Relaxed structures from a DFT study of the reaction SiH2Cl2(g) → SiH2Cl* + Cl* (dissociative adsorption) at two neighbouring atoms of a step's edge (bare C and bare C) on otherwise H-covered 4H-SiC(0001) with bilayer steps

They can include metastable forms and reference structures, such as a clean host or a free molecule. Learned potentials proposed many of the starting structures, and made any amorphous part.

A slab (C80Cl2H64Si81, net moment 2 μB), relaxed in r2SCAN+rVV10 with the first 96 atoms held:
227
Lattice="12.2996 0 0 0 21.3035 0 0 0 22.5" pbc="T T F"
H 0 1.775 6
H 3.075 1.775 6
H 6.15 1.775 6
H 9.225 1.775 6
H 1.537 4.438 6
H 4.612 4.438 6
H 7.687 4.438 6
H 10.762 4.438 6
H 0 7.101 6
H 3.075 7.101 6
H 6.15 7.101 6
H 9.225 7.101 6
H 1.537 9.764 6
H 4.612 9.764 6
H 7.687 9.764 6
H 10.762 9.764 6
H 0 12.427 6
H 3.075 12.427 6
H 6.15 12.427 6
H 9.225 12.427 6
H 1.537 15.09 6
H 4.612 15.09 6
H 7.687 15.09 6
H 10.762 15.09 6
H 0 17.753 6
H 3.075 17.753 6
H 6.15 17.753 6
H 9.225 17.753 6
H 1.537 20.416 6
H 4.612 20.416 6
H 7.687 20.416 6
H 10.762 20.416 6
C 0 1.775 7.08
C 3.075 1.775 7.08
C 6.15 1.775 7.08
C 9.225 1.775 7.08
C 1.537 4.438 7.08
C 4.612 4.438 7.08
C 7.687 4.438 7.08
C 10.762 4.438 7.08
C 0 7.101 7.08
C 3.075 7.101 7.08
C 6.15 7.101 7.08
C 9.225 7.101 7.08
C 1.537 9.764 7.08
C 4.612 9.764 7.08
C 7.687 9.764 7.08
C 10.762 9.764 7.08
C 0 12.427 7.08
C 3.075 12.427 7.08
C 6.15 12.427 7.08
C 9.225 12.427 7.08
C 1.537 15.09 7.08
C 4.612 15.09 7.08
C 7.687 15.09 7.08
C 10.762 15.09 7.08
C 0 17.753 7.08
C 3.075 17.753 7.08
C 6.15 17.753 7.08
C 9.225 17.753 7.08
C 1.537 20.416 7.08
C 4.612 20.416 7.08
C 7.687 20.416 7.08
C 10.762 20.416 7.08
Si 0 0 7.707
Si 3.075 0 7.707
Si 6.15 0 7.707
Si 9.225 0 7.707
Si 1.537 2.663 7.707
Si 4.612 2.663 7.707
Si 7.687 2.663 7.707
Si 10.762 2.663 7.707
Si 0 5.326 7.707
Si 3.075 5.326 7.707
Si 6.15 5.326 7.707
Si 9.225 5.326 7.707
Si 1.537 7.989 7.707
Si 4.612 7.989 7.707
Si 7.687 7.989 7.707
Si 10.762 7.989 7.707
Si 0 10.652 7.707
Si 3.075 10.652 7.707
Si 6.15 10.652 7.707
Si 9.225 10.652 7.707
Si 1.537 13.315 7.707
Si 4.612 13.315 7.707
Si 7.687 13.315 7.707
Si 10.762 13.315 7.707
Si 0 15.978 7.707
Si 3.075 15.978 7.707
Si 6.15 15.978 7.707
Si 9.225 15.978 7.707
Si 1.537 18.641 7.707
Si 4.612 18.641 7.707
Si 7.687 18.641 7.707
Si 10.762 18.641 7.707
C 0 0.006 9.546
C 3.075 0.007 9.546
C 6.15 0.007 9.546
C 9.225 0.007 9.546
C 1.537 2.65 9.578
C 10.762 2.65 9.579
C 4.612 2.651 9.579
C 7.688 2.651 9.579
C 0 5.298 9.602
C 3.074 5.298 9.603
C 6.15 5.298 9.603
C 9.225 5.299 9.603
C 1.537 7.97 9.604
C 4.612 7.962 9.599
C 7.687 7.964 9.601
C 10.762 7.969 9.604
C 0 10.645 9.609
C 3.073 10.646 9.606
C 6.149 10.647 9.603
C 9.226 10.646 9.607
C 1.539 13.32 9.597
C 4.613 13.32 9.596
C 7.687 13.32 9.596
C 10.762 13.321 9.595
C 0 15.994 9.6
C 3.075 15.994 9.6
C 6.15 15.994 9.6
C 9.225 15.994 9.6
C 1.538 18.677 9.649
C 4.613 18.677 9.649
C 7.687 18.677 9.649
C 10.762 18.677 9.649
Si 0 1.756 10.172
Si 3.075 1.756 10.172
Si 6.15 1.757 10.172
Si 9.225 1.756 10.172
Si 1.537 4.4 10.231
Si 4.612 4.401 10.232
Si 7.688 4.402 10.232
Si 10.763 4.401 10.231
Si 0 7.067 10.235
Si 3.073 7.067 10.238
Si 6.149 7.068 10.24
Si 9.226 7.068 10.238
Si 1.538 9.746 10.245
Si 10.762 9.746 10.244
Si 4.612 9.753 10.23
Si 7.686 9.755 10.233
Si 0 12.43 10.207
Si 3.077 12.428 10.212
Si 6.15 12.428 10.213
Si 9.224 12.429 10.208
Si 1.538 15.1 10.215
Si 4.613 15.099 10.216
Si 7.687 15.1 10.215
Si 10.762 15.101 10.214
Si 0 17.771 10.245
Si 3.075 17.771 10.245
Si 6.15 17.771 10.245
Si 9.225 17.771 10.245
Si 1.538 20.496 10.257
Si 4.613 20.497 10.257
Si 7.687 20.497 10.258
Si 10.762 20.496 10.257
H 3.082 12.449 11.704
H 6.149 12.439 11.701
H -0.001 12.463 11.699
H 9.226 12.451 11.699
H 1.537 15.094 11.705
H 4.614 15.091 11.706
H 7.689 15.092 11.706
H 10.762 15.092 11.705
H 0 17.736 11.736
H 3.075 17.736 11.736
H 6.15 17.736 11.737
H 9.225 17.736 11.736
C 0 1.586 12.048
C 3.075 1.587 12.048
C 6.15 1.589 12.048
C 9.225 1.587 12.048
C 1.536 4.292 12.118
C 4.611 4.294 12.119
C 7.689 4.294 12.12
C 10.763 4.292 12.118
C 0 6.993 12.123
C 3.067 6.989 12.129
C 6.15 6.981 12.131
C 9.231 6.99 12.129
C 4.606 9.501 12.059
C 7.689 9.508 12.068
C 1.532 9.644 12.122
C 10.766 9.643 12.121
Si 1.538 0.518 12.347
Si 4.613 0.519 12.347
Si 7.687 0.519 12.347
Si 10.762 0.518 12.347
H 1.529 10.658 12.544
H 10.773 10.659 12.541
Si 0 3.36 12.72
Si 3.073 3.362 12.72
Si 6.15 3.364 12.721
Si 9.226 3.362 12.721
Si 1.531 6.081 12.739
Si 4.605 6.084 12.743
Si 7.693 6.084 12.743
Si 10.769 6.082 12.739
Si 0 8.771 12.752
Si 3.061 8.78 12.763
Si 6.144 8.785 12.77
Si 9.238 8.779 12.761
H 7.756 12.415 13.636
H 1.538 21.201 13.698
H 4.613 21.203 13.698
H 7.687 21.203 13.699
H 10.762 21.201 13.699
H 0 3.348 14.21
H 9.227 3.35 14.211
H 3.073 3.35 14.211
H 6.15 3.352 14.211
H 1.527 6.088 14.23
H 4.605 6.091 14.234
H 7.695 6.091 14.234
H 10.771 6.089 14.231
H 12.298 8.771 14.243
H 3.08 8.789 14.252
H 6.143 8.787 14.258
H 9.223 8.789 14.251
Cl 5.056 11.969 14.507
Si 7.061 12.092 14.894
H 7.498 10.812 15.477
Cl 7.419 13.582 16.238

A slab (C80Cl2H64Si81), relaxed in r2SCAN+rVV10 with the first 96 atoms held:
227
Lattice="12.2996 0 0 0 21.3035 0 0 0 22.5" pbc="T T F"
H 0 1.775 6
H 3.075 1.775 6
H 6.15 1.775 6
H 9.225 1.775 6
H 1.537 4.438 6
H 4.612 4.438 6
H 7.687 4.438 6
H 10.762 4.438 6
H 0 7.101 6
H 3.075 7.101 6
H 6.15 7.101 6
H 9.225 7.101 6
H 1.537 9.764 6
H 4.612 9.764 6
H 7.687 9.764 6
H 10.762 9.764 6
H 0 12.427 6
H 3.075 12.427 6
H 6.15 12.427 6
H 9.225 12.427 6
H 1.537 15.09 6
H 4.612 15.09 6
H 7.687 15.09 6
H 10.762 15.09 6
H 0 17.753 6
H 3.075 17.753 6
H 6.15 17.753 6
H 9.225 17.753 6
H 1.537 20.416 6
H 4.612 20.416 6
H 7.687 20.416 6
H 10.762 20.416 6
C 0 1.775 7.08
C 3.075 1.775 7.08
C 6.15 1.775 7.08
C 9.225 1.775 7.08
C 1.537 4.438 7.08
C 4.612 4.438 7.08
C 7.687 4.438 7.08
C 10.762 4.438 7.08
C 0 7.101 7.08
C 3.075 7.101 7.08
C 6.15 7.101 7.08
C 9.225 7.101 7.08
C 1.537 9.764 7.08
C 4.612 9.764 7.08
C 7.687 9.764 7.08
C 10.762 9.764 7.08
C 0 12.427 7.08
C 3.075 12.427 7.08
C 6.15 12.427 7.08
C 9.225 12.427 7.08
C 1.537 15.09 7.08
C 4.612 15.09 7.08
C 7.687 15.09 7.08
C 10.762 15.09 7.08
C 0 17.753 7.08
C 3.075 17.753 7.08
C 6.15 17.753 7.08
C 9.225 17.753 7.08
C 1.537 20.416 7.08
C 4.612 20.416 7.08
C 7.687 20.416 7.08
C 10.762 20.416 7.08
Si 0 0 7.707
Si 3.075 0 7.707
Si 6.15 0 7.707
Si 9.225 0 7.707
Si 1.537 2.663 7.707
Si 4.612 2.663 7.707
Si 7.687 2.663 7.707
Si 10.762 2.663 7.707
Si 0 5.326 7.707
Si 3.075 5.326 7.707
Si 6.15 5.326 7.707
Si 9.225 5.326 7.707
Si 1.537 7.989 7.707
Si 4.612 7.989 7.707
Si 7.687 7.989 7.707
Si 10.762 7.989 7.707
Si 0 10.652 7.707
Si 3.075 10.652 7.707
Si 6.15 10.652 7.707
Si 9.225 10.652 7.707
Si 1.537 13.315 7.707
Si 4.612 13.315 7.707
Si 7.687 13.315 7.707
Si 10.762 13.315 7.707
Si 0 15.978 7.707
Si 3.075 15.978 7.707
Si 6.15 15.978 7.707
Si 9.225 15.978 7.707
Si 1.537 18.641 7.707
Si 4.612 18.641 7.707
Si 7.687 18.641 7.707
Si 10.762 18.641 7.707
C 0 0.003 9.545
C 3.075 0.003 9.545
C 6.15 0.003 9.545
C 9.225 0.003 9.545
C 1.538 2.644 9.577
C 4.614 2.645 9.578
C 7.687 2.645 9.577
C 10.762 2.646 9.578
C 0.001 5.291 9.6
C 3.077 5.291 9.598
C 6.152 5.296 9.597
C 9.223 5.295 9.598
C 1.539 7.965 9.603
C 4.612 7.974 9.617
C 7.688 7.994 9.631
C 10.764 7.961 9.598
C 0.004 10.641 9.61
C 9.227 10.645 9.621
C 3.075 10.652 9.621
C 6.152 10.651 9.626
C 1.526 13.327 9.579
C 4.603 13.328 9.583
C 7.694 13.326 9.585
C 10.765 13.323 9.591
C 3.073 15.996 9.6
C 6.149 15.995 9.598
C 9.226 15.996 9.597
C 12.298 15.997 9.599
C 1.537 18.676 9.649
C 4.612 18.675 9.649
C 7.687 18.675 9.649
C 10.762 18.676 9.648
Si 0 1.751 10.171
Si 3.076 1.751 10.171
Si 6.151 1.75 10.171
Si 9.225 1.751 10.172
Si 1.538 4.392 10.227
Si 4.615 4.395 10.227
Si 7.688 4.394 10.227
Si 10.762 4.396 10.228
Si 0.001 7.059 10.231
Si 3.073 7.057 10.231
Si 6.155 7.065 10.231
Si 9.224 7.064 10.228
Si 10.767 9.736 10.236
Si 0 12.431 10.203
Si 9.231 12.436 10.201
Si 3.059 12.451 10.203
Si 6.147 12.45 10.191
Si 1.534 15.101 10.21
Si 4.612 15.101 10.213
Si 7.689 15.104 10.213
Si 10.762 15.102 10.213
Si -0.001 17.771 10.245
Si 3.074 17.77 10.245
Si 6.15 17.769 10.244
Si 9.225 17.77 10.244
Si 1.541 9.741 10.25
Si 4.612 9.762 10.252
Si 7.69 9.787 10.314
Si 1.538 20.492 10.255
Si 4.613 20.491 10.255
Si 7.687 20.491 10.255
Si 10.762 20.492 10.255
H 0.004 12.463 11.695
H 2.987 12.54 11.677
H 6.152 12.522 11.65
H 9.256 12.466 11.688
H 1.533 15.084 11.7
H 4.615 15.087 11.703
H 7.692 15.109 11.699
H 10.76 15.09 11.703
H 0 17.738 11.736
H 3.074 17.737 11.736
H 6.15 17.735 11.736
H 9.225 17.736 11.735
C 0 1.576 12.047
C 3.076 1.577 12.047
C 6.151 1.577 12.047
C 9.226 1.577 12.047
C 1.537 4.273 12.114
C 4.616 4.277 12.114
C 7.691 4.276 12.114
C 10.763 4.281 12.115
C 0.004 6.972 12.119
C 3.071 6.952 12.113
C 6.16 6.959 12.107
C 9.226 6.97 12.11
C 1.548 9.613 12.127
C 10.776 9.603 12.102
C 4.612 9.56 12.153
Si 1.538 0.508 12.345
Si 4.613 0.508 12.345
Si 7.688 0.508 12.345
Si 10.763 0.507 12.345
C 7.687 9.717 12.259
H 10.786 10.615 12.524
H 1.564 10.619 12.569
Si 0 3.347 12.717
Si 3.077 3.348 12.717
Si 6.152 3.348 12.718
Si 9.227 3.348 12.718
Si 1.534 6.055 12.731
Si 4.616 6.062 12.73
Si 7.694 6.06 12.728
Si 10.766 6.069 12.732
Si 0.007 8.746 12.747
Si 3.053 8.703 12.765
Si 6.166 8.703 12.78
Si 9.253 8.729 12.751
Cl 4.597 11.089 13.165
Si 7.935 11.019 13.659
H 1.538 21.192 13.696
H 4.613 21.191 13.697
H 7.688 21.192 13.697
H 10.763 21.188 13.695
Cl 7.328 12.992 13.765
H 9.389 11.176 13.867
H -0.001 3.341 14.208
H 3.078 3.343 14.208
H 6.153 3.343 14.208
H 9.226 3.342 14.208
H 1.538 6.071 14.222
H 4.621 6.083 14.22
H 7.693 6.085 14.219
H 10.758 6.083 14.222
H 9.291 8.676 14.242
H 12.294 8.755 14.237
H 6.075 8.63 14.259
H 3.08 8.705 14.25
H 7.348 10.41 14.866

A slab (C80Cl2H64Si81, net moment 2 μB), relaxed in r2SCAN+rVV10 with the first 96 atoms held:
227
Lattice="12.2996 0 0 0 21.3035 0 0 0 22.5" pbc="T T F"
H 0 1.775 6
H 3.075 1.775 6
H 6.15 1.775 6
H 9.225 1.775 6
H 1.537 4.438 6
H 4.612 4.438 6
H 7.687 4.438 6
H 10.762 4.438 6
H 0 7.101 6
H 3.075 7.101 6
H 6.15 7.101 6
H 9.225 7.101 6
H 1.537 9.764 6
H 4.612 9.764 6
H 7.687 9.764 6
H 10.762 9.764 6
H 0 12.427 6
H 3.075 12.427 6
H 6.15 12.427 6
H 9.225 12.427 6
H 1.537 15.09 6
H 4.612 15.09 6
H 7.687 15.09 6
H 10.762 15.09 6
H 0 17.753 6
H 3.075 17.753 6
H 6.15 17.753 6
H 9.225 17.753 6
H 1.537 20.416 6
H 4.612 20.416 6
H 7.687 20.416 6
H 10.762 20.416 6
C 0 1.775 7.08
C 3.075 1.775 7.08
C 6.15 1.775 7.08
C 9.225 1.775 7.08
C 1.537 4.438 7.08
C 4.612 4.438 7.08
C 7.687 4.438 7.08
C 10.762 4.438 7.08
C 0 7.101 7.08
C 3.075 7.101 7.08
C 6.15 7.101 7.08
C 9.225 7.101 7.08
C 1.537 9.764 7.08
C 4.612 9.764 7.08
C 7.687 9.764 7.08
C 10.762 9.764 7.08
C 0 12.427 7.08
C 3.075 12.427 7.08
C 6.15 12.427 7.08
C 9.225 12.427 7.08
C 1.537 15.09 7.08
C 4.612 15.09 7.08
C 7.687 15.09 7.08
C 10.762 15.09 7.08
C 0 17.753 7.08
C 3.075 17.753 7.08
C 6.15 17.753 7.08
C 9.225 17.753 7.08
C 1.537 20.416 7.08
C 4.612 20.416 7.08
C 7.687 20.416 7.08
C 10.762 20.416 7.08
Si 0 0 7.707
Si 3.075 0 7.707
Si 6.15 0 7.707
Si 9.225 0 7.707
Si 1.537 2.663 7.707
Si 4.612 2.663 7.707
Si 7.687 2.663 7.707
Si 10.762 2.663 7.707
Si 0 5.326 7.707
Si 3.075 5.326 7.707
Si 6.15 5.326 7.707
Si 9.225 5.326 7.707
Si 1.537 7.989 7.707
Si 4.612 7.989 7.707
Si 7.687 7.989 7.707
Si 10.762 7.989 7.707
Si 0 10.652 7.707
Si 3.075 10.652 7.707
Si 6.15 10.652 7.707
Si 9.225 10.652 7.707
Si 1.537 13.315 7.707
Si 4.612 13.315 7.707
Si 7.687 13.315 7.707
Si 10.762 13.315 7.707
Si 0 15.978 7.707
Si 3.075 15.978 7.707
Si 6.15 15.978 7.707
Si 9.225 15.978 7.707
Si 1.537 18.641 7.707
Si 4.612 18.641 7.707
Si 7.687 18.641 7.707
Si 10.762 18.641 7.707
C 0 0.006 9.546
C 3.075 0.006 9.546
C 6.15 0.007 9.546
C 9.225 0.006 9.546
C 1.537 2.65 9.579
C 10.762 2.65 9.578
C 4.612 2.65 9.579
C 7.687 2.651 9.579
C 0 5.298 9.602
C 3.074 5.298 9.603
C 6.15 5.298 9.604
C 9.225 5.298 9.603
C 1.537 7.969 9.604
C 4.612 7.962 9.6
C 7.687 7.963 9.599
C 10.762 7.969 9.604
C 0 10.645 9.609
C 3.073 10.646 9.606
C 6.15 10.648 9.604
C 9.227 10.646 9.606
C 1.539 13.32 9.597
C 4.614 13.32 9.596
C 7.687 13.32 9.597
C 10.762 13.32 9.595
C 0 15.994 9.6
C 3.075 15.995 9.599
C 6.15 15.994 9.599
C 9.224 15.994 9.6
C 1.538 18.677 9.649
C 4.613 18.677 9.65
C 7.687 18.677 9.65
C 10.762 18.677 9.649
Si 0 1.756 10.172
Si 3.075 1.756 10.172
Si 6.15 1.757 10.172
Si 9.225 1.756 10.172
Si 1.537 4.4 10.231
Si 4.612 4.401 10.232
Si 7.688 4.402 10.232
Si 10.762 4.4 10.231
Si 0 7.067 10.235
Si 3.073 7.067 10.238
Si 6.15 7.068 10.241
Si 9.226 7.068 10.238
Si 1.537 9.746 10.244
Si 10.762 9.746 10.245
Si 4.613 9.754 10.229
Si 7.688 9.754 10.23
Si 0 12.43 10.207
Si 3.078 12.429 10.212
Si 6.15 12.428 10.213
Si 9.224 12.429 10.212
Si 1.538 15.101 10.215
Si 4.612 15.101 10.214
Si 7.687 15.1 10.217
Si 10.762 15.1 10.215
Si 0 17.771 10.245
Si 3.075 17.771 10.244
Si 6.15 17.771 10.245
Si 9.225 17.771 10.245
Si 1.538 20.496 10.257
Si 4.613 20.496 10.257
Si 7.687 20.496 10.257
Si 10.762 20.496 10.257
H 3.084 12.449 11.704
H 6.15 12.442 11.704
H 9.224 12.45 11.702
H 0 12.463 11.699
H 1.539 15.094 11.705
H 4.61 15.097 11.703
H 7.685 15.092 11.707
H 10.762 15.092 11.705
H 0 17.736 11.736
H 3.075 17.734 11.736
H 6.15 17.734 11.736
H 9.225 17.736 11.736
C 0 1.586 12.048
C 3.075 1.587 12.048
C 6.15 1.589 12.048
C 9.225 1.587 12.048
C 1.536 4.292 12.118
C 4.611 4.294 12.12
C 7.689 4.294 12.12
C 10.763 4.292 12.118
C 0 6.994 12.123
C 3.067 6.988 12.129
C 6.149 6.982 12.134
C 9.232 6.989 12.128
C 4.608 9.501 12.058
C 7.691 9.504 12.059
C 1.532 9.643 12.121
C 10.766 9.644 12.122
Si 1.537 0.517 12.346
Si 4.612 0.519 12.347
Si 7.687 0.519 12.347
Si 10.762 0.517 12.346
H 1.527 10.659 12.541
H 10.77 10.659 12.543
Si 0 3.36 12.72
Si 3.073 3.361 12.721
Si 6.15 3.364 12.721
Si 9.226 3.362 12.72
Si 1.531 6.081 12.739
Si 4.606 6.083 12.744
Si 7.694 6.084 12.744
Si 10.768 6.082 12.739
Si 3.062 8.779 12.759
Si 6.151 8.788 12.766
Si 9.236 8.781 12.762
Si 12.298 8.771 12.752
H 1.538 21.2 13.698
H 4.612 21.203 13.699
H 7.687 21.204 13.699
H 10.762 21.202 13.698
H 5.054 11.414 13.816
H 0 3.348 14.21
H 3.073 3.349 14.211
H 9.226 3.35 14.211
H 6.15 3.352 14.211
H 1.527 6.089 14.231
H 4.602 6.089 14.235
H 7.697 6.089 14.235
H 10.772 6.088 14.23
H 0.001 8.771 14.243
H 3.085 8.795 14.25
H 6.146 8.81 14.256
H 9.217 8.786 14.252
Cl 7.769 12.071 14.508
Cl 5.168 14.17 14.61
Si 5.756 12.229 14.828
H 5.471 11.796 16.206

A slab (C80Cl2H64Si81, net moment 2 μB), relaxed in r2SCAN+rVV10 with the first 96 atoms held:
227
Lattice="12.2996 0 0 0 21.3035 0 0 0 22.5" pbc="T T F"
H 0 1.775 6
H 3.075 1.775 6
H 6.15 1.775 6
H 9.225 1.775 6
H 1.537 4.438 6
H 4.612 4.438 6
H 7.687 4.438 6
H 10.762 4.438 6
H 0 7.101 6
H 3.075 7.101 6
H 6.15 7.101 6
H 9.225 7.101 6
H 1.537 9.764 6
H 4.612 9.764 6
H 7.687 9.764 6
H 10.762 9.764 6
H 0 12.427 6
H 3.075 12.427 6
H 6.15 12.427 6
H 9.225 12.427 6
H 1.537 15.09 6
H 4.612 15.09 6
H 7.687 15.09 6
H 10.762 15.09 6
H 0 17.753 6
H 3.075 17.753 6
H 6.15 17.753 6
H 9.225 17.753 6
H 1.537 20.416 6
H 4.612 20.416 6
H 7.687 20.416 6
H 10.762 20.416 6
C 0 1.775 7.08
C 3.075 1.775 7.08
C 6.15 1.775 7.08
C 9.225 1.775 7.08
C 1.537 4.438 7.08
C 4.612 4.438 7.08
C 7.687 4.438 7.08
C 10.762 4.438 7.08
C 0 7.101 7.08
C 3.075 7.101 7.08
C 6.15 7.101 7.08
C 9.225 7.101 7.08
C 1.537 9.764 7.08
C 4.612 9.764 7.08
C 7.687 9.764 7.08
C 10.762 9.764 7.08
C 0 12.427 7.08
C 3.075 12.427 7.08
C 6.15 12.427 7.08
C 9.225 12.427 7.08
C 1.537 15.09 7.08
C 4.612 15.09 7.08
C 7.687 15.09 7.08
C 10.762 15.09 7.08
C 0 17.753 7.08
C 3.075 17.753 7.08
C 6.15 17.753 7.08
C 9.225 17.753 7.08
C 1.537 20.416 7.08
C 4.612 20.416 7.08
C 7.687 20.416 7.08
C 10.762 20.416 7.08
Si 0 0 7.707
Si 3.075 0 7.707
Si 6.15 0 7.707
Si 9.225 0 7.707
Si 1.537 2.663 7.707
Si 4.612 2.663 7.707
Si 7.687 2.663 7.707
Si 10.762 2.663 7.707
Si 0 5.326 7.707
Si 3.075 5.326 7.707
Si 6.15 5.326 7.707
Si 9.225 5.326 7.707
Si 1.537 7.989 7.707
Si 4.612 7.989 7.707
Si 7.687 7.989 7.707
Si 10.762 7.989 7.707
Si 0 10.652 7.707
Si 3.075 10.652 7.707
Si 6.15 10.652 7.707
Si 9.225 10.652 7.707
Si 1.537 13.315 7.707
Si 4.612 13.315 7.707
Si 7.687 13.315 7.707
Si 10.762 13.315 7.707
Si 0 15.978 7.707
Si 3.075 15.978 7.707
Si 6.15 15.978 7.707
Si 9.225 15.978 7.707
Si 1.537 18.641 7.707
Si 4.612 18.641 7.707
Si 7.687 18.641 7.707
Si 10.762 18.641 7.707
C 0 0.006 9.546
C 3.075 0.006 9.546
C 6.15 0.007 9.546
C 9.225 0.006 9.546
C 1.538 2.65 9.578
C 10.762 2.65 9.578
C 4.612 2.65 9.579
C 7.687 2.651 9.579
C 0 5.298 9.602
C 3.075 5.298 9.603
C 6.15 5.298 9.603
C 9.225 5.298 9.603
C 1.538 7.97 9.604
C 4.613 7.963 9.601
C 7.687 7.963 9.599
C 10.762 7.97 9.604
C 0 10.645 9.609
C 3.074 10.646 9.607
C 6.15 10.647 9.604
C 9.227 10.646 9.606
C 1.538 13.321 9.595
C 4.612 13.32 9.596
C 7.687 13.32 9.596
C 10.761 13.32 9.597
C 0 15.994 9.6
C 3.075 15.994 9.6
C 6.15 15.994 9.6
C 9.224 15.994 9.6
C 1.538 18.677 9.649
C 4.613 18.677 9.649
C 7.687 18.677 9.649
C 10.762 18.677 9.649
Si 0 1.756 10.172
Si 3.075 1.756 10.172
Si 6.15 1.757 10.172
Si 9.225 1.756 10.172
Si 1.537 4.401 10.231
Si 4.612 4.401 10.232
Si 7.688 4.402 10.232
Si 10.763 4.401 10.231
Si 0 7.067 10.235
Si 3.074 7.067 10.238
Si 6.15 7.068 10.24
Si 9.226 7.068 10.238
Si 1.538 9.746 10.244
Si 10.762 9.746 10.245
Si 4.614 9.755 10.233
Si 7.688 9.754 10.23
Si -0.001 12.43 10.206
Si 3.075 12.429 10.207
Si 6.15 12.428 10.213
Si 9.223 12.428 10.212
Si 1.537 15.1 10.214
Si 4.613 15.099 10.215
Si 7.687 15.099 10.216
Si 10.762 15.1 10.215
Si 0 17.771 10.244
Si 3.075 17.771 10.245
Si 6.15 17.771 10.245
Si 9.225 17.771 10.245
Si 1.538 20.496 10.257
Si 4.613 20.496 10.257
Si 7.687 20.497 10.257
Si 10.762 20.496 10.257
H 6.15 12.439 11.701
H 9.218 12.448 11.704
H 0.001 12.463 11.698
H 3.071 12.45 11.698
H 1.538 15.091 11.704
H 4.612 15.09 11.706
H 7.686 15.091 11.706
H 10.762 15.093 11.705
H 0 17.736 11.736
H 3.075 17.735 11.736
H 6.15 17.735 11.736
H 9.225 17.736 11.736
C 0 1.586 12.048
C 3.075 1.587 12.048
C 6.15 1.589 12.048
C 9.225 1.588 12.048
C 1.537 4.292 12.118
C 4.611 4.294 12.12
C 7.689 4.295 12.119
C 10.764 4.293 12.118
C 0.001 6.994 12.122
C 3.069 6.989 12.127
C 6.149 6.982 12.131
C 9.233 6.99 12.129
C 4.611 9.508 12.067
C 7.694 9.504 12.059
C 1.534 9.644 12.121
C 10.768 9.644 12.121
Si 1.538 0.518 12.346
Si 4.613 0.519 12.347
Si 7.687 0.519 12.347
Si 10.762 0.518 12.346
H 1.527 10.659 12.541
H 10.773 10.659 12.543
Si 0 3.36 12.72
Si 3.074 3.362 12.721
Si 6.151 3.364 12.721
Si 9.226 3.362 12.72
Si 1.532 6.082 12.739
Si 4.607 6.084 12.743
Si 7.694 6.085 12.743
Si 10.768 6.082 12.739
Si 0 8.771 12.752
Si 3.062 8.779 12.761
Si 6.155 8.788 12.771
Si 9.238 8.782 12.763
H 4.453 12.514 13.65
H 1.538 21.201 13.698
H 4.613 21.204 13.699
H 7.687 21.204 13.699
H 10.763 21.202 13.698
H 0.001 3.349 14.21
H 3.073 3.35 14.211
H 6.151 3.353 14.211
H 9.226 3.351 14.211
H 1.53 6.09 14.23
H 4.604 6.092 14.234
H 7.695 6.091 14.234
H 10.773 6.09 14.23
H 0.002 8.772 14.242
H 3.078 8.786 14.251
H 6.153 8.788 14.259
H 9.221 8.791 14.252
Cl 7.137 12.034 14.558
Si 5.12 12.09 14.893
H 4.689 10.757 15.345
Cl 4.691 13.448 16.353
